Relaxed structures from a DFT study of CO adsorbed on Ge(100)-(2×1), with one OH and one H on each dimer, and every OH on the same side of the row

They can include metastable forms and reference structures, such as a clean host or a free molecule. Learned potentials proposed many of the starting structures, and made any amorphous part.

A slab (CGe56H24O5), relaxed in r2SCAN+rVV10 with the first 32 atoms held:
86
Lattice="11.3135 0 0 0 11.3135 0 0 0 28" pbc="T T F"
H 3.679 0.85 5.012
H 9.329 0.845 5
H 4.81 1.982 5.005
H 10.466 1.981 5.005
H 0.845 3.673 5
H 6.507 3.678 5.011
H 1.98 4.81 5.005
H 7.639 4.811 5.005
H 3.673 6.502 5
H 9.335 6.507 5.012
H 4.809 7.638 5.005
H 10.467 7.639 5.005
H 0.85 9.335 5.012
H 6.502 9.33 5
H 1.982 10.467 5.005
H 7.637 10.466 5.005
Ge 2.828 0 5.94
Ge 8.485 0 5.94
Ge 0 2.828 5.94
Ge 5.657 2.828 5.94
Ge 2.828 5.657 5.94
Ge 8.485 5.657 5.94
Ge 0 8.485 5.94
Ge 5.657 8.485 5.94
Ge 1.414 1.414 7.354
Ge 7.071 1.414 7.354
Ge 4.243 4.243 7.354
Ge 9.899 4.243 7.354
Ge 1.414 7.071 7.354
Ge 7.071 7.071 7.354
Ge 4.243 9.899 7.354
Ge 9.899 9.899 7.354
Ge 11.29 0.02 8.761
Ge 8.498 2.805 8.76
Ge 2.809 2.851 8.76
Ge 0.025 5.642 8.759
Ge 5.635 5.677 8.761
Ge 2.843 8.459 8.759
Ge 8.465 8.508 8.761
Ge 5.682 11.3 8.759
Ge 4.255 1.428 10.092
Ge 7.061 4.235 10.095
Ge 9.911 7.082 10.091
Ge 1.406 9.891 10.09
Ge 9.89 1.408 10.248
Ge 1.419 4.248 10.249
Ge 7.074 9.905 10.249
Ge 4.234 7.063 10.25
Ge 8.513 5.635 11.43
Ge 2.857 11.289 11.425
Ge 5.644 2.844 11.496
Ge 11.305 8.498 11.489
Ge 8.481 0.001 11.723
Ge 11.309 2.83 11.684
Ge 2.826 5.655 11.727
Ge 5.653 8.486 11.685
Ge 1.502 1.331 12.924
Ge 7.16 6.992 12.932
Ge 6.991 1.489 13.024
Ge 9.837 4.309 13.009
Ge 1.335 7.144 13.023
Ge 4.179 9.965 13.007
Ge 4.303 4.185 13.079
Ge 9.957 9.837 13.064
Ge 6.245 5.16 14.244
Ge 0.583 10.809 14.23
Ge 5.137 0.507 14.279
Ge 3.33 2.26 14.252
Ge 7.98 3.342 14.273
Ge 10.795 6.165 14.28
Ge 8.994 7.921 14.254
Ge 2.324 8.997 14.272
H 5.496 0.127 15.724
H 8.351 2.991 15.724
H 11.156 5.79 15.726
H 2.69 8.652 15.725
O 0.343 0.228 15.866
O 2.773 2.659 15.915
O 6.019 5.879 15.878
O 8.473 8.361 15.914
H 2.059 2.058 16.169
H 7.772 7.76 16.204
H 5.701 5.208 16.498
H 11.208 10.947 16.476
C 5.254 3.204 17.454
O 5.141 2.303 18.117

A slab (CGe56H24O5), relaxed in r2SCAN+rVV10 with the first 32 atoms held:
86
Lattice="11.3135 0 0 0 11.3135 0 0 0 28" pbc="T T F"
H 3.679 0.85 5.012
H 9.329 0.845 5
H 4.81 1.982 5.005
H 10.466 1.981 5.005
H 0.845 3.673 5
H 6.507 3.678 5.011
H 1.98 4.81 5.005
H 7.639 4.811 5.005
H 3.673 6.502 5
H 9.335 6.507 5.012
H 4.809 7.638 5.005
H 10.467 7.639 5.005
H 0.85 9.335 5.012
H 6.502 9.33 5
H 1.982 10.467 5.005
H 7.637 10.466 5.005
Ge 2.828 0 5.94
Ge 8.485 0 5.94
Ge 0 2.828 5.94
Ge 5.657 2.828 5.94
Ge 2.828 5.657 5.94
Ge 8.485 5.657 5.94
Ge 0 8.485 5.94
Ge 5.657 8.485 5.94
Ge 1.414 1.414 7.354
Ge 7.071 1.414 7.354
Ge 4.243 4.243 7.354
Ge 9.899 4.243 7.354
Ge 1.414 7.071 7.354
Ge 7.071 7.071 7.354
Ge 4.243 9.899 7.354
Ge 9.899 9.899 7.354
Ge 11.29 0.019 8.761
Ge 8.5 2.803 8.76
Ge 2.809 2.85 8.76
Ge 0.024 5.642 8.759
Ge 5.635 5.677 8.761
Ge 2.843 8.462 8.759
Ge 8.465 8.508 8.761
Ge 5.682 11.298 8.76
Ge 4.254 1.426 10.092
Ge 7.064 4.235 10.091
Ge 9.911 7.084 10.091
Ge 1.406 9.892 10.093
Ge 1.416 4.245 10.248
Ge 4.235 7.066 10.248
Ge 9.888 1.404 10.251
Ge 7.078 9.907 10.251
Ge 8.512 5.636 11.428
Ge 2.853 11.295 11.431
Ge 5.654 2.837 11.489
Ge 11.303 8.5 11.491
Ge 11.306 2.826 11.685
Ge 2.825 5.656 11.717
Ge 5.655 8.488 11.683
Ge 8.483 11.311 11.734
Ge 1.497 1.334 12.939
Ge 7.158 6.992 12.933
Ge 6.993 1.486 13.033
Ge 9.835 4.309 13.005
Ge 1.335 7.141 13.017
Ge 4.181 9.968 13.005
Ge 4.301 4.18 13.054
Ge 9.96 9.835 13.076
Ge 3.335 2.271 14.25
Ge 6.231 5.154 14.229
Ge 0.594 10.799 14.239
Ge 5.13 0.512 14.279
Ge 7.976 3.349 14.272
Ge 10.798 6.159 14.277
Ge 8.997 7.911 14.253
Ge 2.332 8.988 14.267
H 5.472 0.138 15.73
H 8.343 3.021 15.728
H 11.158 5.785 15.723
H 2.696 8.644 15.721
O 0.374 0.199 15.888
O 2.83 2.73 15.91
O 5.978 5.871 15.869
O 8.474 8.325 15.923
C 8.497 11.3 15.902
H 2.14 2.128 16.22
H 7.774 7.722 16.206
H 5.514 5.274 16.465
H 0.101 10.858 16.54
O 8.519 0.071 17.025

A slab (CGe56H24O5), relaxed in r2SCAN+rVV10 with the first 32 atoms held:
86
Lattice="11.3135 0 0 0 11.3135 0 0 0 28" pbc="T T F"
H 3.679 0.85 5.012
H 9.329 0.845 5
H 4.81 1.982 5.005
H 10.466 1.981 5.005
H 0.845 3.673 5
H 6.507 3.678 5.011
H 1.98 4.81 5.005
H 7.639 4.811 5.005
H 3.673 6.502 5
H 9.335 6.507 5.012
H 4.809 7.638 5.005
H 10.467 7.639 5.005
H 0.85 9.335 5.012
H 6.502 9.33 5
H 1.982 10.467 5.005
H 7.637 10.466 5.005
Ge 2.828 0 5.94
Ge 8.485 0 5.94
Ge 0 2.828 5.94
Ge 5.657 2.828 5.94
Ge 2.828 5.657 5.94
Ge 8.485 5.657 5.94
Ge 0 8.485 5.94
Ge 5.657 8.485 5.94
Ge 1.414 1.414 7.354
Ge 7.071 1.414 7.354
Ge 4.243 4.243 7.354
Ge 9.899 4.243 7.354
Ge 1.414 7.071 7.354
Ge 7.071 7.071 7.354
Ge 4.243 9.899 7.354
Ge 9.899 9.899 7.354
Ge 11.293 0.022 8.761
Ge 2.806 2.848 8.761
Ge 8.51 2.814 8.759
Ge 0.013 5.633 8.76
Ge 5.637 5.679 8.761
Ge 2.854 8.47 8.759
Ge 8.462 8.505 8.761
Ge 5.672 11.287 8.759
Ge 4.236 1.406 10.09
Ge 7.083 4.255 10.093
Ge 9.89 7.065 10.095
Ge 1.426 9.91 10.09
Ge 9.902 1.42 10.249
Ge 1.405 4.237 10.248
Ge 4.246 7.076 10.25
Ge 7.063 9.893 10.251
Ge 5.686 2.804 11.427
Ge 0.028 8.464 11.429
Ge 2.822 0.011 11.487
Ge 8.475 5.67 11.495
Ge 8.483 -0.001 11.687
Ge 11.308 2.831 11.721
Ge 2.822 5.658 11.685
Ge 5.654 8.484 11.726
Ge 4.33 4.159 12.927
Ge 9.984 9.813 12.935
Ge 7.009 1.48 13.008
Ge 9.822 4.32 13.027
Ge 1.347 7.136 13.008
Ge 4.162 9.97 13.025
Ge 1.472 1.352 13.057
Ge 7.128 7.009 13.074
Ge 3.406 2.323 14.23
Ge 0.506 10.754 14.247
Ge 5.151 0.513 14.271
Ge 7.968 3.335 14.282
Ge 6.161 5.084 14.252
Ge 10.807 6.173 14.28
Ge 9.062 7.98 14.251
Ge 2.301 8.995 14.276
H 5.516 0.167 15.726
H 8.323 2.96 15.729
H 11.182 5.821 15.727
H 2.649 8.622 15.725
O 3.161 3.049 15.867
O 5.603 5.498 15.912
O 8.837 8.653 15.901
O 0.006 11.218 15.908
H 4.898 4.892 16.178
H 10.634 10.617 16.228
H 7.981 8.405 16.278
H 2.684 2.463 16.465
C 5.928 8.188 16.939
O 4.928 8.216 17.453

A slab (CGe56H24O5), relaxed in r2SCAN+rVV10 with the first 32 atoms held:
86
Lattice="11.3135 0 0 0 11.3135 0 0 0 28" pbc="T T F"
H 3.679 0.85 5.012
H 9.329 0.845 5
H 4.81 1.982 5.005
H 10.466 1.981 5.005
H 0.845 3.673 5
H 6.507 3.678 5.011
H 1.98 4.81 5.005
H 7.639 4.811 5.005
H 3.673 6.502 5
H 9.335 6.507 5.012
H 4.809 7.638 5.005
H 10.467 7.639 5.005
H 0.85 9.335 5.012
H 6.502 9.33 5
H 1.982 10.467 5.005
H 7.637 10.466 5.005
Ge 2.828 0 5.94
Ge 8.485 0 5.94
Ge 0 2.828 5.94
Ge 5.657 2.828 5.94
Ge 2.828 5.657 5.94
Ge 8.485 5.657 5.94
Ge 0 8.485 5.94
Ge 5.657 8.485 5.94
Ge 1.414 1.414 7.354
Ge 7.071 1.414 7.354
Ge 4.243 4.243 7.354
Ge 9.899 4.243 7.354
Ge 1.414 7.071 7.354
Ge 7.071 7.071 7.354
Ge 4.243 9.899 7.354
Ge 9.899 9.899 7.354
Ge 11.291 0.02 8.761
Ge 8.498 2.805 8.76
Ge 2.809 2.85 8.761
Ge 0.026 5.642 8.759
Ge 5.634 5.677 8.761
Ge 2.844 8.459 8.759
Ge 8.465 8.508 8.761
Ge 5.682 11.299 8.76
Ge 4.255 1.427 10.093
Ge 7.062 4.236 10.095
Ge 9.911 7.082 10.09
Ge 1.408 9.89 10.09
Ge 9.89 1.409 10.248
Ge 1.418 4.247 10.25
Ge 7.074 9.905 10.249
Ge 4.235 7.065 10.251
Ge 8.514 5.635 11.429
Ge 2.858 11.288 11.427
Ge 5.647 2.842 11.495
Ge 11.307 8.496 11.488
Ge 8.48 0.002 11.722
Ge 11.308 2.829 11.685
Ge 2.826 5.655 11.726
Ge 5.655 8.484 11.687
Ge 1.502 1.33 12.926
Ge 7.157 6.984 12.933
Ge 6.994 1.491 13.027
Ge 9.833 4.307 13.008
Ge 1.334 7.141 13.025
Ge 4.182 9.965 13.008
Ge 4.3 4.181 13.075
Ge 9.957 9.836 13.059
Ge 6.235 5.153 14.25
Ge 8.991 7.924 14.248
Ge 0.579 10.808 14.23
Ge 5.14 0.506 14.282
Ge 3.333 2.255 14.252
Ge 7.979 3.345 14.28
Ge 10.787 6.165 14.277
Ge 2.323 8.997 14.271
H 5.495 0.132 15.729
H 8.353 2.993 15.727
H 11.138 5.792 15.724
H 2.689 8.651 15.725
O 0.337 0.222 15.867
O 2.774 2.667 15.912
O 6.012 5.832 15.898
O 8.488 8.384 15.909
H 2.068 2.062 16.176
H 7.801 7.782 16.225
H 5.165 5.569 16.287
H 11.178 10.949 16.468
C 3.114 5.345 16.959
O 2.109 5.387 17.462

A slab (CGe56H24O5), relaxed in r2SCAN+rVV10 with the first 32 atoms held:
86
Lattice="11.3135 0 0 0 11.3135 0 0 0 28" pbc="T T F"
H 3.679 0.85 5.012
H 9.329 0.845 5
H 4.81 1.982 5.005
H 10.466 1.981 5.005
H 0.845 3.673 5
H 6.507 3.678 5.011
H 1.98 4.81 5.005
H 7.639 4.811 5.005
H 3.673 6.502 5
H 9.335 6.507 5.012
H 4.809 7.638 5.005
H 10.467 7.639 5.005
H 0.85 9.335 5.012
H 6.502 9.33 5
H 1.982 10.467 5.005
H 7.637 10.466 5.005
Ge 2.828 0 5.94
Ge 8.485 0 5.94
Ge 0 2.828 5.94
Ge 5.657 2.828 5.94
Ge 2.828 5.657 5.94
Ge 8.485 5.657 5.94
Ge 0 8.485 5.94
Ge 5.657 8.485 5.94
Ge 1.414 1.414 7.354
Ge 7.071 1.414 7.354
Ge 4.243 4.243 7.354
Ge 9.899 4.243 7.354
Ge 1.414 7.071 7.354
Ge 7.071 7.071 7.354
Ge 4.243 9.899 7.354
Ge 9.899 9.899 7.354
Ge 11.292 0.019 8.763
Ge 8.505 2.802 8.759
Ge 2.808 2.851 8.76
Ge 0.026 5.636 8.757
Ge 5.635 5.678 8.761
Ge 2.839 8.467 8.762
Ge 8.464 8.507 8.76
Ge 5.681 11.297 8.759
Ge 4.252 1.424 10.089
Ge 7.068 4.235 10.085
Ge 9.907 7.073 10.082
Ge 1.404 9.898 10.105
Ge 4.233 7.07 10.246
Ge 9.897 1.409 10.254
Ge 1.415 4.243 10.253
Ge 7.075 9.905 10.251
Ge 8.511 5.634 11.428
Ge 2.849 11.31 11.445
Ge 5.658 2.835 11.473
Ge 11.294 8.485 11.48
Ge 8.485 0 11.725
Ge 0 2.825 11.702
Ge 2.823 5.662 11.716
Ge 5.65 8.488 11.688
Ge 7.163 6.994 12.931
Ge 1.508 1.344 12.978
Ge 6.994 1.489 13.021
Ge 4.309 4.179 13.03
Ge 9.835 4.314 13.011
Ge 1.325 7.143 13.02
Ge 4.181 9.979 13.008
Ge 9.954 9.819 13.056
Ge 6.226 5.154 14.22
Ge 0.564 10.785 14.216
Ge 5.142 0.517 14.285
Ge 3.363 2.297 14.271
Ge 7.974 3.347 14.269
Ge 10.791 6.167 14.29
Ge 8.983 7.918 14.276
Ge 2.32 9.002 14.26
H 5.514 0.135 15.726
H 8.339 2.997 15.722
H 11.162 5.782 15.73
H 2.663 8.67 15.721
O 2.94 2.838 15.918
O 5.942 5.861 15.858
O 8.396 8.298 15.927
C 0.254 0.059 16.11
H 7.673 7.697 16.154
H 2.27 2.241 16.291
H 5.422 5.278 16.423
O 0.872 0.93 16.68
O 10.594 10.666 16.699
H 10.502 10.977 17.616

A slab (CGe56H24O5), relaxed in r2SCAN+rVV10 with the first 32 atoms held:
86
Lattice="11.3135 0 0 0 11.3135 0 0 0 28" pbc="T T F"
H 3.679 0.85 5.012
H 9.329 0.845 5
H 4.81 1.982 5.005
H 10.466 1.981 5.005
H 0.845 3.673 5
H 6.507 3.678 5.011
H 1.98 4.81 5.005
H 7.639 4.811 5.005
H 3.673 6.502 5
H 9.335 6.507 5.012
H 4.809 7.638 5.005
H 10.467 7.639 5.005
H 0.85 9.335 5.012
H 6.502 9.33 5
H 1.982 10.467 5.005
H 7.637 10.466 5.005
Ge 2.828 0 5.94
Ge 8.485 0 5.94
Ge 0 2.828 5.94
Ge 5.657 2.828 5.94
Ge 2.828 5.657 5.94
Ge 8.485 5.657 5.94
Ge 0 8.485 5.94
Ge 5.657 8.485 5.94
Ge 1.414 1.414 7.354
Ge 7.071 1.414 7.354
Ge 4.243 4.243 7.354
Ge 9.899 4.243 7.354
Ge 1.414 7.071 7.354
Ge 7.071 7.071 7.354
Ge 4.243 9.899 7.354
Ge 9.899 9.899 7.354
Ge 11.292 0.021 8.759
Ge 8.5 2.816 8.764
Ge 2.807 2.85 8.76
Ge 0.019 5.636 8.76
Ge 5.638 5.677 8.762
Ge 2.854 8.461 8.757
Ge 8.464 8.505 8.761
Ge 5.677 11.293 8.758
Ge 4.244 1.415 10.088
Ge 7.068 4.25 10.108
Ge 9.899 7.07 10.092
Ge 1.42 9.896 10.08
Ge 9.895 1.418 10.244
Ge 7.067 9.896 10.248
Ge 1.413 4.243 10.25
Ge 4.245 7.067 10.252
Ge 0.019 8.475 11.446
Ge 2.838 11.302 11.448
Ge 5.655 2.82 11.469
Ge 8.487 5.667 11.479
Ge 8.48 0.002 11.695
Ge 11.307 2.831 11.701
Ge 2.827 5.658 11.708
Ge 5.655 8.484 11.711
Ge 1.49 1.338 12.979
Ge 6.995 1.475 13.016
Ge 4.294 4.156 13.019
Ge 9.835 4.321 13.021
Ge 7.162 7.036 13.042
Ge 1.344 7.14 13.014
Ge 9.983 9.831 12.966
Ge 4.169 9.971 13.012
Ge 6.227 5.082 14.182
Ge 0.538 10.782 14.227
Ge 5.141 0.505 14.282
Ge 3.35 2.272 14.265
Ge 7.994 3.318 14.276
Ge 10.81 6.169 14.285
Ge 9.08 7.982 14.265
Ge 2.311 9.001 14.27
H 5.51 0.132 15.726
H 8.315 2.986 15.739
H 11.181 5.809 15.73
H 2.674 8.64 15.719
O 0.123 0.048 15.879
O 2.865 2.761 15.919
O 5.611 5.451 15.924
O 8.821 8.644 15.908
H 2.174 2.177 16.255
H 10.806 10.766 16.302
O 7.661 6.159 16.501
H 8.495 7.925 16.472
C 6.492 5.931 16.759
H 6.059 6.117 17.753

A slab (Ge56H24O4), relaxed in r2SCAN+rVV10 with the first 32 atoms held:
84
Lattice="11.3135 0 0 0 11.3135 0 0 0 28" pbc="T T F"
H 3.679 0.85 5.012
H 9.329 0.845 5
H 4.81 1.982 5.005
H 10.466 1.981 5.005
H 0.845 3.673 5
H 6.507 3.678 5.011
H 1.98 4.81 5.005
H 7.639 4.811 5.005
H 3.673 6.502 5
H 9.335 6.507 5.012
H 4.809 7.638 5.005
H 10.467 7.639 5.005
H 0.85 9.335 5.012
H 6.502 9.33 5
H 1.982 10.467 5.005
H 7.637 10.466 5.005
Ge 2.828 0 5.94
Ge 8.485 0 5.94
Ge 0 2.828 5.94
Ge 5.657 2.828 5.94
Ge 2.828 5.657 5.94
Ge 8.485 5.657 5.94
Ge 0 8.485 5.94
Ge 5.657 8.485 5.94
Ge 1.414 1.414 7.354
Ge 7.071 1.414 7.354
Ge 4.243 4.243 7.354
Ge 9.899 4.243 7.354
Ge 1.414 7.071 7.354
Ge 7.071 7.071 7.354
Ge 4.243 9.899 7.354
Ge 9.899 9.899 7.354
Ge 11.292 0.021 8.761
Ge 2.808 2.85 8.76
Ge 8.503 2.808 8.76
Ge 0.021 5.638 8.76
Ge 5.635 5.678 8.761
Ge 2.847 8.464 8.76
Ge 8.464 8.507 8.761
Ge 5.678 11.295 8.76
Ge 4.247 1.42 10.092
Ge 7.07 4.243 10.092
Ge 9.904 7.076 10.092
Ge 1.414 9.9 10.092
Ge 9.895 1.412 10.249
Ge 1.413 4.243 10.249
Ge 4.238 7.069 10.249
Ge 7.07 9.9 10.249
Ge 5.662 2.829 11.468
Ge 8.5 5.648 11.452
Ge 0.005 8.485 11.468
Ge 2.843 11.305 11.452
Ge 8.481 0 11.71
Ge 11.309 2.828 11.699
Ge 2.824 5.657 11.71
Ge 5.653 8.485 11.7
Ge 1.491 1.34 12.981
Ge 6.997 1.485 13.018
Ge 4.312 4.173 13.016
Ge 9.83 4.311 13.014
Ge 7.148 6.996 12.981
Ge 1.34 7.141 13.018
Ge 9.968 9.83 13.017
Ge 4.173 9.968 13.014
Ge 3.363 2.286 14.246
Ge 6.211 5.13 14.241
Ge 9.019 7.943 14.247
Ge 0.555 10.787 14.241
Ge 5.142 0.509 14.278
Ge 7.975 3.338 14.275
Ge 10.799 6.166 14.278
Ge 2.318 8.995 14.276
H 5.505 0.145 15.726
H 8.339 2.982 15.725
H 11.162 5.801 15.726
H 2.683 8.638 15.725
O 0.209 0.105 15.893
O 2.94 2.839 15.905
O 5.866 5.761 15.893
O 8.596 8.495 15.905
H 2.297 2.247 16.312
H 7.95 7.904 16.311
H 5.295 5.164 16.391
H 10.951 10.822 16.391
